Relaxed crystal structures

Sm3CuGeS7 (P63), relaxed in HSE06:
{"group": "P6_3", "cell": {"a": 10.06, "c": 5.797}, "sites": [["Sm", "6c", 0.128, 0.3566, 0], ["Cu", "2a", 0, 0, 0.0382], ["Ge", "2b", "1/3", "2/3", 0.4166], ["S", "2b", "1/3", "2/3", 0.7925], ["S", "6c", 0.0928, 0.2556, 0.5232], ["S", "6c", 0.1035, 0.5835, 0.2602]]}

Sm3MgAlS7 (P63), relaxed in HSE06:
{"group": "P6_3", "cell": {"a": 9.85, "c": 6.171}, "sites": [["Sm", "6c", 0.1503, 0.3794, 0], ["Mg", "2a", 0, 0, 0.319], ["Al", "2b", "1/3", "2/3", 0.4218], ["S", "2b", "1/3", "2/3", 0.7836], ["S", "6c", 0.0999, 0.2401, 0.5792], ["S", "6c", 0.0958, 0.5751, 0.2705]]}

Sm3AlGeS7 (P63), relaxed in HSE06:
{"group": "P6_3", "cell": {"a": 9.82, "c": 6.367}, "sites": [["Sm", "6c", 0.1532, 0.3816, 0], ["Ge", "2a", 0, 0, 0.2676], ["Al", "2b", "1/3", "2/3", 0.4245], ["S", "2b", "1/3", "2/3", 0.7801], ["S", "6c", 0.1087, 0.2537, 0.5875], ["S", "6c", 0.0962, 0.5738, 0.2713]]}

NaSm3SiS7 (P63), relaxed in HSE06:
{"group": "P6_3", "cell": {"a": 10.15, "c": 5.709}, "sites": [["Sm", "6c", 0.1243, 0.3606, 0], ["Na", "2a", 0, 0, 0.2673], ["Si", "2b", "1/3", "2/3", 0.4118], ["S", "2b", "1/3", "2/3", 0.7795], ["S", "6c", 0.0889, 0.2589, 0.5187], ["S", "6c", 0.1137, 0.5914, 0.2643]]}

LiSm3SiS7 (P63), relaxed in HSE06:
{"group": "P6_3", "cell": {"a": 10.045, "c": 5.681}, "sites": [["Sm", "6c", 0.1258, 0.3574, 0], ["Li", "2a", 0, 0, 0.2628], ["Si", "2b", "1/3", "2/3", 0.4134], ["S", "2b", "1/3", "2/3", 0.7816], ["S", "6c", 0.0868, 0.2464, 0.5217], ["S", "6c", 0.1108, 0.5883, 0.2678]]}

LiSm3SnS7 (P63), relaxed in HSE06:
{"group": "P6_3", "cell": {"a": 9.883, "c": 6.22}, "sites": [["Sm", "6c", 0.1506, 0.3607, 0], ["Li", "2a", 0, 0, 0.2929], ["Sn", "2b", "1/3", "2/3", 0.4344], ["S", "2b", "1/3", "2/3", 0.8143], ["S", "6c", 0.1069, 0.2474, 0.5802], ["S", "6c", 0.0848, 0.5643, 0.2616]]}

LiSm3SiSe3S4 (P63), relaxed in HSE06:
{"group": "P6_3", "cell": {"a": 10.268, "c": 5.78}, "sites": [["Sm", "6c", 0.1239, 0.3654, 0], ["Li", "2a", 0, 0, 0.2577], ["Si", "2b", "1/3", "2/3", 0.4109], ["S", "2b", "1/3", "2/3", 0.7751], ["Se", "6c", 0.0845, 0.2526, 0.5121], ["S", "6c", 0.1165, 0.5939, 0.264]]}

LiSm3SiTe3S4 (P63), relaxed in r2SCAN:
{"group": "P6_3", "cell": {"a": 10.684, "c": 6.022}, "sites": [["Sm", "6c", 0.1257, 0.3807, 0], ["Li", "2a", 0, 0, 0.2551], ["Si", "2b", "1/3", "2/3", 0.4073], ["S", "2b", "1/3", "2/3", 0.7623], ["Te", "6c", 0.0825, 0.2613, 0.5072], ["S", "6c", 0.1255, 0.6009, 0.2606]]}

LiSm3SnSe3S4 (P63), relaxed in r2SCAN:
{"group": "P6_3", "cell": {"a": 10.24, "c": 6.107}, "sites": [["Sm", "6c", 0.1379, 0.3665, 0], ["Li", "2a", 0, 0, 0.2737], ["Sn", "2b", "1/3", "2/3", 0.4247], ["S", "2b", "1/3", "2/3", 0.8118], ["Se", "6c", 0.0993, 0.2555, 0.5381], ["S", "6c", 0.0922, 0.5771, 0.2496]]}

LiSm3SiSe4S3 (P63), relaxed in HSE06:
{"group": "P6_3", "cell": {"a": 10.304, "c": 5.864}, "sites": [["Sm", "6c", 0.1191, 0.3615, 0], ["Li", "2a", 0, 0, 0.257], ["Si", "2b", "1/3", "2/3", 0.3921], ["Se", "2b", "1/3", "2/3", 0.7735], ["Se", "6c", 0.0827, 0.252, 0.512], ["S", "6c", 0.1162, 0.5953, 0.2545]]}

NaSm3SiTe3S4 (P63), relaxed in HSE06:
{"group": "P6_3", "cell": {"a": 10.77, "c": 6.043}, "sites": [["Sm", "6c", 0.1272, 0.3839, 0], ["Na", "2a", 0, 0, 0.2569], ["Si", "2b", "1/3", "2/3", 0.4059], ["S", "2b", "1/3", "2/3", 0.7604], ["Te", "6c", 0.0844, 0.2731, 0.5066], ["S", "6c", 0.1283, 0.6036, 0.2572]]}

Sm3AgSiSe3S4 (P63), relaxed in r2SCAN:
{"group": "P6_3", "cell": {"a": 10.413, "c": 5.826}, "sites": [["Sm", "6c", 0.1245, 0.367, 0], ["Ag", "2a", 0, 0, 0.0402], ["Si", "2b", "1/3", "2/3", 0.4072], ["S", "2b", "1/3", "2/3", 0.7704], ["Se", "6c", 0.0911, 0.2745, 0.5113], ["S", "6c", 0.1187, 0.5936, 0.26]]}
